Relaxed structures from a DFT study of the Al-terminated θ-CuAl2(110) / 4 atomic planes of rock-salt TiN(001) / Al-terminated θ-CuAl2(110) junction

They can include metastable forms and reference structures, such as a clean host or a free molecule. Learned potentials proposed many of the starting structures, and made any amorphous part.

The stack (Al106Cu63N48Ti48), relaxed in r2SCAN under constraints:
265
Lattice="8.3926 0 0 -4.0501 12.3561 0 0 0 45" pbc="T T F"
Al 3.543 1.291 6.5
Al -0.624 3.762 6.5
Al 3.602 6.233 6.5
Al -0.565 8.704 6.5
Al 3.66 11.176 6.5
Cu 7.74 1.291 7.248
Cu 3.573 3.762 7.248
Cu -0.594 6.233 7.248
Cu 3.631 8.704 7.248
Cu -0.536 11.176 7.248
Cu 1.431 0.055 7.256
Cu 5.656 2.526 7.256
Cu 1.489 4.998 7.256
Cu 5.715 7.469 7.256
Cu 1.548 9.94 7.256
Al 5.627 0.055 8.004
Al 1.46 2.526 8.004
Al 5.685 4.998 8.004
Al 1.518 7.469 8.004
Al -2.649 9.94 8.004
Al 8.382 0.001 9.357
Al 2.872 0.11 9.357
Al 4.215 2.472 9.357
Al 7.097 2.581 9.357
Al 0.048 4.943 9.357
Al 2.93 5.052 9.357
Al 4.273 7.414 9.357
Al -1.237 7.523 9.357
Al 0.106 9.885 9.357
Al 2.989 9.994 9.357
Al 5.627 0.055 10.711
Al 1.46 2.526 10.711
Al 5.685 4.998 10.711
Al 1.518 7.469 10.711
Al -2.649 9.94 10.711
Cu 5.729 7.503 11.418
Cu -0.551 11.185 11.425
Cu 1.449 0.103 11.49
Cu 7.746 1.305 11.49
Cu 5.645 2.488 11.454
Cu 3.572 3.713 11.472
Cu 1.492 4.986 11.495
Cu -0.584 6.268 11.462
Cu 3.628 8.683 11.488
Cu 1.539 9.901 11.465
Al 3.659 11.174 11.931
Al -0.651 3.777 12.014
Al 3.626 6.204 12.002
Al -0.581 8.712 12.187
Al 3.571 1.281 12.318
Al 0.855 11.257 13.447
Al 5.022 3.96 13.505
Al 2.227 3.764 13.596
Al -1.989 6.232 13.557
Al 0.791 6.169 13.581
Al 5.153 8.832 13.592
Al -1.859 11.155 13.598
Al 0.857 1.265 13.688
Al 6.246 1.304 13.686
Al 2.178 8.83 13.667
Al 3.893 11.217 14.46
Al -0.563 3.496 14.591
Al 3.681 6.687 14.554
Al -0.525 9.014 14.856
Al 3.594 1.059 15.032
Cu 3.569 4.528 15.583
Cu -0.583 5.668 15.644
Cu 5.598 2.911 15.682
Cu 1.464 7.334 15.674
Cu 5.817 7.437 15.721
Cu 1.704 11.423 15.715
Cu 7.729 1.14 15.774
Cu 1.551 2.627 15.791
Cu 3.633 9.063 15.794
Cu -2.536 12.18 15.89
Al 1.496 5.037 16.845
Al 5.688 5.157 16.83
Al -2.532 9.575 16.836
Al -0.46 11.339 16.875
Cu -0.61 3.368 16.991
Cu 3.61 6.829 16.953
Al 1.472 9.341 16.979
Al 3.758 11.353 17.045
Al 5.625 1.028 17.086
Al 3.579 2.8 17.111
Al -0.551 7.496 17.072
N 1.531 5.158 18.882
N 5.729 5.169 18.867
N -2.616 9.317 18.885
N 1.602 9.297 18.936
N -0.479 11.378 18.928
N 5.715 1.067 19.012
N -0.583 3.126 19
N 3.618 3.103 19.007
Ti -0.566 5.182 19.036
N -0.54 7.245 18.965
Ti 1.611 7.218 19.049
N 3.654 7.216 18.953
Ti 5.701 7.231 19.019
Ti 3.717 9.258 19.021
N 3.708 11.367 18.961
Ti 3.523 1.027 19.135
N 1.493 1.07 19.065
Ti 7.862 1.096 19.073
Ti 1.472 3.077 19.075
Ti 5.757 3.127 19.089
Ti 3.631 5.156 19.051
Ti -0.54 9.347 19.074
Ti -2.567 11.424 19.051
Ti 1.605 11.362 19.083
Ti 5.696 1.058 21.13
N 7.788 1.062 21.148
N 1.515 3.123 21.134
Ti 3.616 3.119 21.128
N 5.713 3.124 21.146
N -0.56 5.18 21.125
Ti 1.535 5.178 21.094
N 3.637 5.175 21.127
Ti 5.737 5.186 21.092
Ti -0.539 7.238 21.09
N 1.562 7.234 21.087
Ti 3.661 7.229 21.122
N 5.757 7.237 21.1
Ti -2.611 9.297 21.083
N -0.51 9.297 21.113
Ti 1.593 9.297 21.077
N 3.686 9.296 21.089
N -2.586 11.356 21.136
Ti -0.48 11.359 21.122
N 1.617 11.355 21.144
Ti 3.71 11.358 21.097
Ti 1.486 1.058 21.198
N 3.593 1.065 21.17
Ti -0.583 3.127 21.16
N -0.534 7.233 23.247
Ti 1.562 7.238 23.192
N 3.663 7.234 23.247
N -2.608 9.295 23.242
Ti -0.53 9.294 23.22
Ti 3.709 9.296 23.216
N 1.493 1.066 23.302
Ti 3.587 1.068 23.311
N 5.69 1.055 23.264
Ti 7.791 1.063 23.309
N -0.58 3.123 23.314
Ti 1.513 3.134 23.254
N 3.613 3.125 23.31
Ti 5.716 3.115 23.263
Ti -0.57 5.179 23.32
N 1.54 5.188 23.274
Ti 3.65 5.177 23.326
N 5.736 5.177 23.272
Ti 5.764 7.236 23.268
N 1.591 9.296 23.253
Ti -2.589 11.354 23.3
N -0.486 11.357 23.267
Ti 1.62 11.353 23.291
N 3.713 11.356 23.265
Ti 5.675 1.029 25.315
N 5.713 3.106 25.349
Ti -0.444 7.295 25.335
N 1.565 7.257 25.316
Ti 3.578 7.293 25.326
Ti -2.6 9.293 25.329
N -0.507 9.291 25.339
Ti 1.583 9.276 25.315
N 3.686 9.286 25.332
Ti -0.445 11.291 25.344
Ti 1.504 1.138 25.361
Ti -0.533 3.135 25.421
Ti 3.566 3.135 25.419
N 1.518 3.156 25.38
Ti 5.732 5.129 25.368
Ti 1.546 5.192 25.355
N 5.761 7.233 25.364
Ti 3.67 11.284 25.353
N -2.583 11.359 25.386
N 3.585 1.048 25.458
N 7.79 1.044 25.466
N -0.551 5.203 25.52
N 3.635 5.2 25.514
N 1.614 11.321 25.467
Cu 5.692 2.708 27.26
Al 5.761 7.176 27.255
Al -2.579 11.5 27.267
Al 3.659 0.94 27.509
Al 7.717 0.941 27.496
Al -0.489 5.46 27.537
Al 3.575 5.457 27.542
Al 1.619 11.508 27.508
Cu 1.561 6.72 28.254
Cu 1.497 1.703 28.379
Cu -0.559 7.962 28.362
Cu 3.713 7.956 28.372
Cu -0.509 10.787 28.406
Cu 3.725 10.789 28.397
Cu -0.621 3.182 28.48
Cu 3.647 3.183 28.509
Cu 5.732 4.809 28.483
Cu -2.606 9.352 28.463
Al 1.51 4.304 29.028
Al 1.592 9.225 28.959
Al 5.727 1.965 29.486
Al -2.596 11.843 29.749
Al 5.787 6.982 29.777
Al 0.06 1.93 30.542
Al 2.89 1.959 30.518
Al 0.178 6.83 30.512
Al 2.905 6.855 30.485
Al -1.057 9.399 30.47
Al 4.24 9.38 30.475
Al 0.306 11.965 30.467
Al 3.029 11.953 30.541
Al 4.331 4.443 30.558
Al -1.21 4.505 30.566
Al 1.603 9.385 31.718
Al 1.489 4.491 31.794
Al 5.726 1.966 32.097
Al 5.763 6.909 32.283
Al -2.599 11.886 32.261
Cu 3.592 0.752 32.636
Cu 1.516 2.048 32.631
Cu 3.607 5.657 32.627
Cu 1.559 6.941 32.629
Cu -0.486 8.213 32.636
Cu -2.602 9.396 32.597
Cu 1.609 11.814 32.63
Cu -0.563 3.234 32.692
Cu 5.723 4.427 32.671
Cu 3.676 10.578 32.654
Al 7.782 0.746 33.398
Al 3.615 3.217 33.398
Al -0.552 5.688 33.398
Al 3.673 8.159 33.398
Al -0.494 10.63 33.398
Al 2.144 0.691 34.752
Al 5.027 0.8 34.752
Al 6.37 3.162 34.752
Al 0.86 3.271 34.752
Al 2.203 5.634 34.752
Al 5.085 5.742 34.752
Al -1.964 8.105 34.752
Al 0.918 8.214 34.752
Al 2.261 10.576 34.752
Al -3.249 10.685 34.752
Al 7.782 0.746 36.105
Al 3.615 3.217 36.105
Al -0.552 5.688 36.105
Al 3.673 8.159 36.105
Al -0.494 10.63 36.105
Cu 3.586 0.746 36.853
Cu 1.502 1.981 36.861
Cu -0.581 3.217 36.853
Cu 5.728 4.452 36.861
Cu 3.644 5.688 36.853
Cu 1.561 6.924 36.861
Cu -0.523 8.159 36.853
Cu -2.607 9.395 36.861
Cu 3.703 10.63 36.853
Cu 1.619 11.866 36.861
Al 5.698 1.981 37.609
Al 1.531 4.452 37.609
Al 5.757 6.924 37.609
Al 1.59 9.395 37.609
Al -2.577 11.866 37.609

The stack (Al106Cu63N48Ti48), relaxed in r2SCAN under constraints:
265
Lattice="8.3926 0 0 -4.0501 12.3561 0 0 0 45" pbc="T T F"
Al 3.543 1.291 6.5
Al -0.624 3.762 6.5
Al 3.602 6.233 6.5
Al -0.565 8.704 6.5
Al 3.66 11.176 6.5
Cu 7.74 1.291 7.248
Cu 3.573 3.762 7.248
Cu -0.594 6.233 7.248
Cu 3.631 8.704 7.248
Cu -0.536 11.176 7.248
Cu 1.431 0.055 7.256
Cu 5.656 2.526 7.256
Cu 1.489 4.998 7.256
Cu 5.715 7.469 7.256
Cu 1.548 9.94 7.256
Al 5.627 0.055 8.004
Al 1.46 2.526 8.004
Al 5.685 4.998 8.004
Al 1.518 7.469 8.004
Al -2.649 9.94 8.004
Al 8.382 0.001 9.357
Al 2.872 0.11 9.357
Al 4.215 2.472 9.357
Al 7.097 2.581 9.357
Al 0.048 4.943 9.357
Al 2.93 5.052 9.357
Al 4.273 7.414 9.357
Al -1.237 7.523 9.357
Al 0.106 9.885 9.357
Al 2.989 9.994 9.357
Al 5.627 0.055 10.711
Al 1.46 2.526 10.711
Al 5.685 4.998 10.711
Al 1.518 7.469 10.711
Al -2.649 9.94 10.711
Cu 5.737 7.488 11.418
Cu 3.625 8.671 11.437
Cu 1.458 0.106 11.456
Cu 7.737 1.297 11.511
Cu 5.618 2.468 11.469
Cu 3.566 3.716 11.475
Cu 1.501 5.007 11.469
Cu -0.58 6.296 11.48
Cu 1.516 9.913 11.489
Cu -0.533 11.198 11.484
Al -0.641 3.783 11.835
Al 3.674 11.162 11.831
Al 3.635 6.216 12.023
Al -0.606 8.746 12.31
Al 3.539 1.267 12.397
Al 2.21 8.655 13.545
Al 5.087 8.736 13.544
Al 6.179 1.249 13.634
Al 0.884 1.274 13.634
Al 2.21 3.799 13.608
Al 4.962 3.833 13.583
Al 0.77 6.172 13.597
Al 6.353 6.157 13.561
Al -1.955 11.076 13.568
Al 0.752 11.039 13.663
Al 3.659 11.177 14.33
Al -0.667 3.686 14.352
Al 3.627 6.213 14.62
Al -0.584 8.595 15.098
Al 3.539 1.375 15.172
Cu 7.729 1.23 15.639
Cu 1.514 7.402 15.608
Cu 5.702 7.41 15.631
Cu 3.627 8.991 15.606
Cu 1.413 2.67 15.72
Cu 5.687 2.668 15.731
Cu -0.609 5.916 15.737
Cu -2.643 12.209 15.726
Cu 1.58 12.206 15.721
Cu 3.566 3.913 15.8
Al -0.543 11.341 16.528
Al 1.565 5.132 16.603
Al 5.594 5.136 16.605
Al -2.642 9.647 16.575
Al 1.518 9.637 16.578
Cu 3.59 6.901 16.849
Al 3.654 11.408 16.825
Al -0.637 3.379 16.857
N 5.679 5.247 18.643
N -2.662 9.405 18.576
N 1.542 9.397 18.589
N -0.537 11.477 18.622
N -0.634 3.229 18.742
N 1.49 5.248 18.651
N -0.585 7.349 18.734
Ti 1.47 7.319 18.677
Ti 5.752 7.324 18.662
Ti 3.632 9.329 18.733
Ti -0.558 9.355 18.726
Ti -2.577 11.53 18.733
Ti 1.506 11.523 18.741
N 3.658 11.462 18.71
N 1.44 1.171 18.758
Ti 3.539 1.189 18.79
N 5.633 1.164 18.755
Ti 7.73 1.18 18.774
Ti 1.539 3.162 18.762
N 3.56 3.186 18.784
Ti 5.578 3.158 18.755
Ti 3.578 5.2 18.814
Ti -0.606 5.345 18.774
N 3.61 7.302 18.756
N 7.733 1.159 20.845
Ti -0.637 3.217 20.831
N -0.609 5.278 20.839
Ti 1.478 5.275 20.809
N 3.584 5.263 20.85
Ti 5.692 5.276 20.811
N 1.51 7.329 20.799
Ti 3.613 7.321 20.834
N 5.711 7.331 20.792
Ti -2.663 9.387 20.754
N -0.56 9.399 20.802
Ti 1.541 9.388 20.756
N 3.634 9.388 20.785
N -2.632 11.45 20.823
N 1.559 11.449 20.825
Ti -0.539 11.451 20.817
Ti 3.661 11.456 20.804
N 3.537 1.149 20.852
Ti 1.424 1.156 20.871
Ti 5.649 1.156 20.871
N 1.461 3.216 20.861
Ti 3.56 3.201 20.913
N 5.659 3.216 20.855
Ti -0.588 7.34 20.87
Ti -0.607 5.266 22.944
Ti 3.581 5.277 22.944
N 3.612 7.333 22.945
N -2.658 9.386 22.936
N 1.536 9.386 22.94
Ti 3.636 9.39 22.875
N -0.536 11.448 22.945
N 3.659 11.449 22.933
N 1.44 1.155 22.995
Ti 3.535 1.156 23.02
N 5.634 1.156 22.995
Ti 7.735 1.159 22.977
N -0.637 3.214 22.981
Ti 1.468 3.223 23.04
N 3.561 3.218 23.024
Ti 5.652 3.223 23.033
N 1.486 5.275 23.008
N 5.684 5.275 22.998
N -0.586 7.327 22.986
Ti 1.503 7.329 23.006
Ti 5.719 7.328 22.999
Ti -0.56 9.385 22.975
Ti -2.617 11.443 22.98
Ti 1.543 11.443 22.975
Ti 1.408 1.159 25.047
Ti 5.664 1.165 25.041
Ti -0.639 3.198 25.041
Ti 3.612 7.365 24.988
Ti -2.719 9.369 25.012
Ti 1.602 9.375 25.022
N 3.637 9.398 25.021
Ti -0.536 11.435 25.005
Ti 3.66 11.43 24.964
Ti 3.561 3.276 25.086
N -0.61 5.263 25.082
Ti 1.488 5.279 25.114
N 3.583 5.294 25.076
Ti 5.682 5.28 25.083
Ti -0.587 7.288 25.054
N -0.56 9.381 25.143
N -2.627 11.438 25.111
N 1.554 11.443 25.105
N 7.734 1.136 25.17
N 3.537 1.15 25.179
N 1.468 3.217 25.233
N 5.65 3.222 25.204
N 1.511 7.338 25.201
N 5.713 7.332 25.178
Cu -0.637 4.924 27.048
Cu 3.603 5.674 27.034
Al -2.754 11.369 27.018
Al 1.693 11.41 27.012
Al 3.521 1.293 27.091
Al -0.53 9.284 27.07
Cu 3.681 9.475 27.109
Al 7.72 1.158 27.215
Al 5.795 3.188 27.226
Al 1.684 7.43 27.218
Al 5.504 7.415 27.191
Al 1.342 3.163 27.261
Cu 3.594 3.613 28.317
Cu -0.635 7.025 28.287
Cu -0.529 11.46 28.286
Cu 1.423 0.889 28.389
Cu 5.594 0.946 28.382
Cu 1.481 5.306 28.377
Cu 5.678 5.308 28.414
Cu -2.59 9.528 28.447
Cu 1.58 9.595 28.436
Al 3.671 11.218 29.003
Al -0.596 4.148 29.322
Al 3.561 6.469 29.313
Al 3.513 1.545 29.686
Al -0.498 9.073 29.699
Al -2.091 11.468 30.358
Al 1.037 11.486 30.356
Al 6.493 1.784 30.46
Al 2.156 4.064 30.495
Al 4.951 4.076 30.479
Al 0.801 6.541 30.489
Al -1.992 6.573 30.462
Al 4.87 8.862 30.547
Al 0.817 1.782 30.607
Al 2.165 8.821 30.671
Al 3.65 11.467 31.721
Al -0.6 4.06 31.976
Al 3.564 6.547 31.972
Al 3.512 1.608 32.207
Al -0.56 8.995 32.218
Cu 1.394 0.287 32.614
Cu 7.725 1.549 32.609
Cu 5.656 2.851 32.594
Cu 3.57 4.105 32.635
Cu -0.612 6.499 32.635
Cu 5.698 7.742 32.616
Cu 1.558 10.318 32.634
Cu -0.548 11.481 32.559
Cu 1.48 5.304 32.681
Cu 3.622 9.041 32.663
Al 5.616 0.358 33.385
Al 1.449 2.829 33.385
Al 5.674 5.301 33.385
Al 1.507 7.772 33.385
Al -2.66 10.243 33.385
Al -0.022 0.304 34.738
Al 2.86 0.412 34.738
Al 4.204 2.775 34.738
Al 7.086 2.884 34.738
Al 0.037 5.246 34.738
Al 2.919 5.355 34.738
Al 4.262 7.717 34.738
Al -1.248 7.826 34.738
Al 0.095 10.189 34.738
Al 2.977 10.297 34.738
Al 5.616 0.358 36.092
Al 1.449 2.829 36.092
Al 5.674 5.301 36.092
Al 1.507 7.772 36.092
Al -2.66 10.243 36.092
Cu 1.419 0.358 36.84
Cu 7.728 1.594 36.847
Cu 5.645 2.829 36.84
Cu 3.561 4.065 36.847
Cu 1.478 5.301 36.84
Cu -0.606 6.536 36.847
Cu 5.703 7.772 36.84
Cu 3.62 9.007 36.847
Cu 1.536 10.243 36.84
Cu -0.547 11.479 36.847
Al 3.532 1.594 37.595
Al -0.635 4.065 37.595
Al 3.591 6.536 37.595
Al -0.577 9.007 37.595
Al 3.649 11.479 37.595

The stack (Al104Cu62N48Ti48), relaxed in r2SCAN under constraints:
262
Lattice="8.3926 0 0 -4.0501 12.3561 0 0 0 45" pbc="T T F"
Al 0.636 1.194 6.5
Al 4.862 3.665 6.5
Al 0.695 6.136 6.5
Al 4.92 8.607 6.5
Al 0.753 11.079 6.5
Cu 4.832 1.194 7.248
Cu 0.665 3.665 7.248
Cu 4.891 6.136 7.248
Cu 0.724 8.607 7.248
Cu -3.443 11.079 7.248
Cu 2.749 2.429 7.256
Cu -1.418 4.9 7.256
Cu 2.807 7.372 7.256
Cu -1.36 9.843 7.256
Cu 2.866 12.314 7.256
Al 6.945 2.429 8.004
Al 2.778 4.9 8.004
Al -1.389 7.372 8.004
Al 2.837 9.843 8.004
Al -1.331 12.314 8.004
Al 8.357 0.013 9.357
Al 1.308 2.375 9.357
Al 4.19 2.484 9.357
Al 5.533 4.846 9.357
Al 0.023 4.955 9.357
Al 1.366 7.317 9.357
Al 4.249 7.426 9.357
Al -2.801 9.788 9.357
Al 0.082 9.897 9.357
Al 1.425 12.26 9.357
Al 6.945 2.429 10.711
Al 2.778 4.9 10.711
Al -1.389 7.372 10.711
Al 2.837 9.843 10.711
Al -1.331 12.314 10.711
Cu 0.672 3.698 11.438
Cu -1.44 4.881 11.418
Cu 4.829 1.169 11.483
Cu 2.781 2.455 11.488
Cu 4.876 6.072 11.481
Cu 2.795 7.36 11.469
Cu 0.731 8.652 11.475
Cu -1.322 9.9 11.469
Cu -3.44 11.073 11.509
Cu 2.838 12.262 11.456
Al 0.622 1.209 11.836
Al 4.937 8.588 11.837
Al 0.661 6.153 12.03
Al 4.903 3.621 12.313
Al 0.757 11.101 12.4
Al -0.79 3.626 13.544
Al 2.084 3.705 13.546
Al 6.251 1.288 13.567
Al 3.524 6.188 13.597
Al 6.336 6.203 13.563
Al -0.668 8.527 13.58
Al 2.085 8.562 13.607
Al -1.885 11.109 13.636
Al 3.412 11.086 13.633
Al 3.542 1.321 13.66
Al 0.635 1.179 14.333
Al 4.961 8.671 14.353
Al 0.668 6.144 14.626
Al 4.88 3.762 15.101
Al 0.757 10.986 15.171
Cu 0.669 3.367 15.606
Cu -1.407 4.948 15.632
Cu 2.781 4.956 15.607
Cu -3.434 11.128 15.64
Cu 2.714 0.154 15.72
Cu 6.94 0.153 15.724
Cu 4.904 6.444 15.735
Cu -1.393 9.689 15.73
Cu 2.882 9.687 15.719
Cu 0.729 8.447 15.795
Al 4.837 1.02 16.528
Al 2.776 2.726 16.586
Al 6.939 2.717 16.583
Al -1.298 7.22 16.609
Al 2.727 7.223 16.607
Al 0.642 0.951 16.831
Cu 0.706 5.451 16.857
Al 4.931 8.977 16.857
N 4.83 0.88 18.615
N 2.752 2.96 18.595
N 6.956 2.953 18.579
N -1.385 7.11 18.644
Ti 2.788 0.835 18.742
Ti 6.87 0.829 18.74
N 0.636 0.898 18.717
Ti 0.664 3.029 18.736
Ti 4.85 3.004 18.742
Ti -1.453 5.034 18.67
Ti 2.819 5.037 18.693
N 4.879 5.01 18.735
N 2.803 7.108 18.651
N 4.928 9.127 18.741
N 0.683 5.055 18.769
Ti 4.898 7.01 18.781
Ti 0.715 7.154 18.821
Ti -1.282 9.196 18.759
N 0.733 9.169 18.785
Ti 2.75 9.194 18.767
Ti -3.434 11.177 18.78
N -1.338 11.194 18.758
Ti 0.751 11.169 18.802
N 2.851 11.187 18.754
Ti 0.638 0.911 20.812
N 2.734 0.911 20.838
Ti 4.826 0.904 20.815
N 6.926 0.91 20.812
N 0.658 2.969 20.813
Ti 2.738 2.968 20.76
N 4.855 2.957 20.793
Ti 6.971 2.972 20.755
N -1.417 5.026 20.803
N 2.783 5.027 20.809
Ti -1.401 7.08 20.809
Ti 2.815 7.08 20.807
N 4.902 7.079 20.843
Ti 4.93 9.139 20.835
N -3.441 11.202 20.829
Ti 0.676 5.029 20.857
Ti 4.885 5.018 20.873
N 0.708 7.092 20.855
N -1.367 9.142 20.855
N 2.83 9.14 20.857
Ti 0.729 9.156 20.92
Ti -1.363 11.206 20.874
N 0.755 11.209 20.853
Ti 2.874 11.199 20.868
Ti 6.904 0.916 22.945
Ti 0.659 2.961 22.949
N 2.757 2.967 22.942
Ti 4.854 2.965 22.921
Ti 4.899 7.09 22.949
Ti -3.437 11.218 22.929
N 0.635 0.914 22.971
Ti 2.758 0.921 23.021
N 4.828 0.909 22.977
N 6.953 2.966 22.951
Ti -1.428 5.017 23.014
N 0.68 5.017 22.963
Ti 2.789 5.023 23.01
N 4.879 5.027 22.999
N -1.398 7.081 23.007
Ti 0.707 7.073 22.956
N 2.808 7.084 23.015
Ti -1.359 9.141 23.038
N 0.729 9.14 23.017
Ti 2.818 9.141 23.03
N 4.927 9.148 22.977
N -1.341 11.209 23.013
Ti 0.75 11.206 23.014
N 2.85 11.206 22.998
Ti 0.577 0.909 25.023
Ti 2.788 2.981 25.022
Ti 0.652 4.98 24.996
Ti 4.922 9.22 25.021
N 6.935 0.914 25.077
Ti 4.903 0.966 25.08
N 0.656 2.946 25.124
Ti 6.929 2.927 25.062
N 4.86 2.968 25.052
Ti 4.895 5.003 25.071
N 0.699 7.048 25.055
Ti -1.422 7.062 25.113
Ti 2.829 7.069 25.138
N 4.898 7.099 25.051
Ti 0.732 9.074 25.058
N -3.442 11.245 25.066
Ti -1.436 11.245 25.084
N 0.746 11.207 25.105
Ti 2.933 11.256 25.066
N 2.737 0.923 25.178
N -1.429 4.999 25.21
N 2.786 5.014 25.189
N -1.364 9.155 25.184
N 2.822 9.158 25.192
Cu 0.676 6.657 26.966
Cu 4.914 7.561 26.973
Al 0.776 11.028 26.978
Al 2.818 1.336 27.162
Al 0.731 3.025 27.239
Al 2.752 4.816 27.206
Al -1.459 9.204 27.195
Al 2.918 9.274 27.217
Al -1.431 4.711 27.292
Cu 6.972 2.149 27.999
Cu 4.947 10.396 28.069
Cu 2.869 11.724 28.089
Cu 4.884 0.762 28.174
Cu 4.849 5.52 28.207
Cu 2.761 7.027 28.23
Cu 0.719 8.689 28.216
Cu -1.269 11.535 28.213
Cu -1.382 6.975 28.257
Al 0.63 0.611 28.639
Al 4.744 3.163 28.77
Al 0.72 5.569 29.055
Al 4.861 8.098 29.241
Al 0.865 10.809 29.512
Al 3.337 0.817 30.144
Al 2.067 3.237 30.146
Al 6.372 0.88 30.168
Al -0.672 3.287 30.152
Al 6.291 5.647 30.243
Al 3.393 5.609 30.26
Al -0.647 8.158 30.296
Al 2.16 8.287 30.31
Al -2.089 10.547 30.274
Al 3.578 10.59 30.253
Al 0.656 0.789 31.415
Al 4.839 3.241 31.555
Al 0.707 5.676 31.689
Al 4.892 8.192 31.812
Al 0.764 10.633 32.002
Cu 4.843 0.787 32.291
Cu 2.75 1.969 32.328
Cu 0.667 3.198 32.314
Cu -1.43 4.45 32.33
Cu 4.883 5.696 32.347
Cu 2.9 11.955 32.342
Cu 2.801 6.917 32.399
Cu 0.724 8.132 32.376
Cu -1.372 9.393 32.36
Cu -3.445 10.7 32.354
Al 6.944 1.996 33.093
Al 2.777 4.468 33.093
Al -1.39 6.939 33.093
Al 2.835 9.41 33.093
Al -1.332 11.881 33.093
Al 1.306 1.942 34.447
Al 4.189 2.051 34.447
Al 5.532 4.413 34.447
Al 0.022 4.522 34.447
Al 1.365 6.884 34.447
Al 4.247 6.993 34.447
Al -2.802 9.356 34.447
Al 0.08 9.464 34.447
Al 1.423 11.827 34.447
Al 4.306 11.936 34.447
Al 6.944 1.996 35.801
Al 2.777 4.468 35.801
Al -1.39 6.939 35.801
Al 2.835 9.41 35.801
Al -1.332 11.881 35.801
Cu 2.747 1.996 36.549
Cu -1.42 4.468 36.549
Cu 2.806 6.939 36.549
Cu -1.361 9.41 36.549
Cu 2.864 11.881 36.549
Cu 4.831 0.761 36.556
Cu 0.664 3.232 36.556
Cu 4.889 5.703 36.556
Cu 0.722 8.174 36.556
Cu -3.445 10.646 36.556
Al 0.635 0.761 37.304
Al 4.86 3.232 37.304
Al 0.693 5.703 37.304
Al 4.919 8.174 37.304
Al 0.752 10.646 37.304
